Relaxed surfaces of Cu2HgSnTe2S2 (C2)

Miller indices refer to the conventional cell with roughly a = 13.1 Å, b = 6.0 Å, c = 6.0 Å, beta = 116.2°. A slab's termination, or an adsorbate's site, needn't be the most stable one. Unless it was free, the lattice is the bulk crystal's, which may come from another functional.

A (100) slab (6 Cu, 3 Hg, 6 S, 3 Sn and 6 Te atoms), relaxed in r2SCAN+rVV10:
24
Lattice="5.8298 0 0 0 5.8443 0 0 0 31.4903" pbc="T T F"
Te 4.423 1.834 8.018
Cu 0.256 0.085 8.174
S 1.651 4.346 8.381
Hg 2.905 0.328 9.827
Sn 0.144 3.184 9.906
S 1.397 1.734 11.465
Te 4.371 4.615 11.639
Cu 5.782 0.608 12.816
Cu 2.82 2.895 12.804
Te 1.464 4.742 14.036
S 4.307 1.753 14.109
Sn 3.082 0.347 15.745
Hg 5.66 3.269 15.745
S 4.307 4.784 17.381
Te 1.464 1.796 17.454
Cu 5.782 0.085 18.674
Cu 2.82 3.642 18.687
Te 4.371 1.922 19.851
S 1.397 4.803 20.026
Sn 0.144 3.353 21.584
Hg 2.905 0.365 21.663
S 1.651 2.192 23.11
Cu 0.256 0.608 23.316
Te 4.423 4.703 23.473

A (11-1) slab (6 Cu, 3 Hg, 6 S, 3 Sn and 6 Te atoms), relaxed in r2SCAN+rVV10 with the first 8 atoms held:
24
Lattice="7.0206 0 0 -2.2637 6.7465 0 0 0 24.8592" pbc="T T F"
S 3.669 2.391 11.326
Hg 3.604 4.96 11.267
Te -0.783 5.765 11.323
Sn 1.333 1.735 11.45
Cu 4.907 1.782 13.139
S 0.042 2.515 13.353
Te 2.293 5.976 13.466
Cu 0.007 4.781 13.592
Sn 3.498 5.425 6.927
Te 4.042 2.557 7.044
S -0.997 5.635 7.221
Hg 1.754 1.258 7.576
Cu 0.3 5.198 9.004
S 2.413 5.974 9.213
Te -0.087 2.636 9.257
Cu 4.584 1.501 9.38
Te 3.788 2.323 15.389
S -0.934 5.784 15.429
Sn 3.742 5.067 15.659
Hg 1.026 1.71 15.752
Cu 0.462 4.923 16.923
Cu 5.175 1.209 17.181
S 2.414 5.844 17.527
Te -0.09 2.725 18.016

A (001) slab (12 Cu, 6 Hg, 12 S, 6 Sn and 12 Te atoms), relaxed in r2SCAN+rVV10 with the first 22 atoms held:
48
Lattice="5.8298 0 0 0 12.7737 0 0 0 30.0293" pbc="T T F"
Cu 2.901 1.159 11.38
Cu 5.816 7.546 11.38
Te 4.444 2.969 12.39
Te 1.529 9.355 12.39
Hg 2.852 5.136 12.981
Hg 5.766 11.523 12.981
Te 1.529 0.917 13.571
Te 4.444 7.304 13.571
Cu 5.816 2.726 14.581
Cu 2.901 9.113 14.581
S 1.452 4.427 15.017
S 4.367 10.814 15.017
Sn 3.11 0.034 15.605
Sn 0.195 6.42 15.605
S 4.367 2.027 16.194
S 1.452 8.414 16.194
Cu 2.901 3.728 16.63
Cu 5.816 10.114 16.63
Te 4.444 5.537 17.64
Te 1.529 11.924 17.64
Hg 5.766 1.318 18.23
Hg 2.852 7.704 18.23
Te 3.915 12.604 7.171
Hg 1.38 7.372 7.704
Te 1.714 11.145 8.122
Te 4.473 4.744 8.17
Hg 3.378 2.257 8.266
Cu 5.763 12.75 9.163
Cu 3.189 6.515 9.545
S 4.554 8.282 9.643
S 1.308 1.731 9.787
Sn 0.218 3.898 10.309
Sn 3.188 10.171 10.329
S 1.499 5.919 10.91
S 4.387 12.244 10.921
Te 1.566 3.465 18.835
Te 4.538 9.795 18.879
Cu 2.965 11.588 19.793
Cu 5.818 5.28 19.874
S 1.303 7.103 20.213
S 4.379 0.529 20.295
Sn 3.115 2.582 21.02
Cu 2.875 5.879 21.006
Sn 5.785 9.017 21.394
S 1.512 10.994 21.362
Cu 0.408 0.121 21.509
S 4.48 4.559 21.542
Te 1.352 1.922 22.958

A (001) slab (12 Cu, 6 Hg, 12 S, 6 Sn and 12 Te atoms), relaxed in r2SCAN+rVV10 with the first 22 atoms held:
48
Lattice="7.0206 0 0 2.1796 10.6072 0 0 0 30.0293" pbc="T T F"
Te 6.809 1.427 11.799
Te 4.389 6.731 11.799
Hg 1.1 3.776 12.39
Hg 5.7 9.079 12.39
Te 3.733 3.227 12.981
Te 8.333 8.531 12.981
Cu 0.138 0.078 13.99
Cu 4.738 5.382 13.99
S 6.894 4.754 14.426
S 4.473 10.058 14.426
Sn 3.585 1.422 15.015
Sn 8.186 6.726 15.015
S 5.921 1.106 15.603
S 3.5 6.41 15.603
Cu 6.86 3.145 16.039
Cu 4.439 8.449 16.039
Te 2.125 2.493 17.049
Te 6.725 7.797 17.049
Hg 3.436 4.842 17.64
Hg 8.036 10.146 17.64
Te 6.069 4.294 18.23
Te 3.649 9.597 18.23
Te 1.284 2.259 7.491
Te 6.111 7.168 7.505
Hg 3.726 7.999 8.156
S 4.612 3.534 8.997
Cu 6.716 9.143 8.983
Cu 2.449 3.883 9.09
S 1.947 9.145 9.229
Sn 1.245 0.656 9.594
Sn 5.886 5.428 9.781
S 3.566 0.041 10.285
S 1.292 5.362 10.287
Cu 4.539 2.083 10.706
Cu 2.127 7.435 10.76
Cu 2.406 1.165 19.305
Cu 7.06 6.446 19.283
S 4.565 0.492 19.699
S 2.184 5.787 19.758
Sn 6.035 2.387 20.283
Sn 3.332 7.917 20.407
S 5.882 7.708 20.804
Cu 2.468 3.908 20.914
S 1.286 2.044 21.039
Cu 7.314 9.44 21.044
Hg 5.547 5.636 21.92
Te 4.478 3.311 22.465
Te 2.158 8.888 22.604

A (001) slab (12 Cu, 6 Hg, 12 S, 6 Sn and 12 Te atoms), relaxed in r2SCAN+rVV10:
48
Lattice="5.8298 0 0 0 12.7737 0 0 0 30.0293" pbc="T T F"
Te 1.561 8.468 7.371
Te 4.616 2.204 7.542
Hg 3 0.2 8.098
S 4.507 5.713 8.923
Cu 0.18 9.791 8.939
Cu 3.32 3.856 9.08
S 1.164 11.822 9.132
Sn 3.031 7.577 9.442
Sn 0.219 1.361 9.832
S 1.525 3.414 10.289
S 4.239 9.632 10.251
Cu 5.826 5.078 10.617
Cu 2.754 11.31 10.71
Te 4.28 0.374 11.738
Te 1.588 6.799 11.714
Hg 5.66 8.852 12.252
Hg 2.776 2.619 12.522
Te 4.481 4.747 12.887
Te 1.425 11.092 12.954
Cu 5.688 0.134 13.93
Cu 2.928 6.53 13.949
S 1.327 1.791 14.463
S 4.393 8.197 14.454
Sn 0.148 3.892 15.039
Sn 3.063 10.199 14.991
S 1.479 5.894 15.576
S 4.242 12.3 15.567
Cu 2.773 1.184 16.099
Cu 0.013 7.562 16.08
Te 4.34 3 17.075
Te 1.566 9.344 17.142
Hg 5.69 11.473 17.508
Hg 2.746 5.24 17.777
Te 1.365 0.943 18.291
Te 4.503 7.292 18.315
Cu 5.669 2.782 19.319
Cu 2.911 9.013 19.413
S 4.44 10.678 19.74
S 1.324 4.459 19.779
Sn 3.134 12.73 20.197
Sn 0.116 6.514 20.587
S 4.079 2.269 20.897
Cu 0.405 10.235 20.95
Cu 3.095 4.3 21.09
S 1.592 8.379 21.106
Hg 0.085 1.118 21.931
Te 1.701 11.888 22.487
Te 4.476 5.623 22.658

A (100) slab (8 Cu, 4 Hg, 8 S, 4 Sn and 8 Te atoms), relaxed in r2SCAN+rVV10 with the first 10 atoms held:
32
Lattice="5.8298 0 0 0 5.8443 0 0 0 37.2275" pbc="T T F"
Sn 3.11 0.347 15.745
Hg 5.766 3.269 15.745
S 4.367 4.786 17.277
Te 1.529 1.786 17.433
Cu 5.816 0.084 18.614
Cu 2.901 3.647 18.613
Te 4.444 1.945 19.795
S 1.452 4.789 19.95
Hg 2.852 0.462 21.482
Sn 0.195 3.384 21.482
Te 4.48 1.83 8.016
Cu 0.319 0.086 8.169
S 1.71 4.343 8.375
Hg 2.949 0.339 9.828
Sn 0.197 3.191 9.9
S 1.441 1.741 11.468
Te 4.419 4.62 11.63
Cu 5.813 0.624 12.819
Cu 2.875 2.894 12.803
Te 1.514 4.755 14.011
S 4.351 1.763 14.13
S 1.436 1.968 23.098
Te 4.429 4.82 23.217
Cu 5.79 0.837 24.425
Cu 2.898 3.107 24.409
Te 1.504 4.955 25.597
S 4.355 1.99 25.759
Sn 3.112 0.54 27.327
Hg 0.034 3.392 27.399
S 4.625 5.232 28.852
Cu 3.234 3.645 29.059
Te 1.566 1.901 29.212
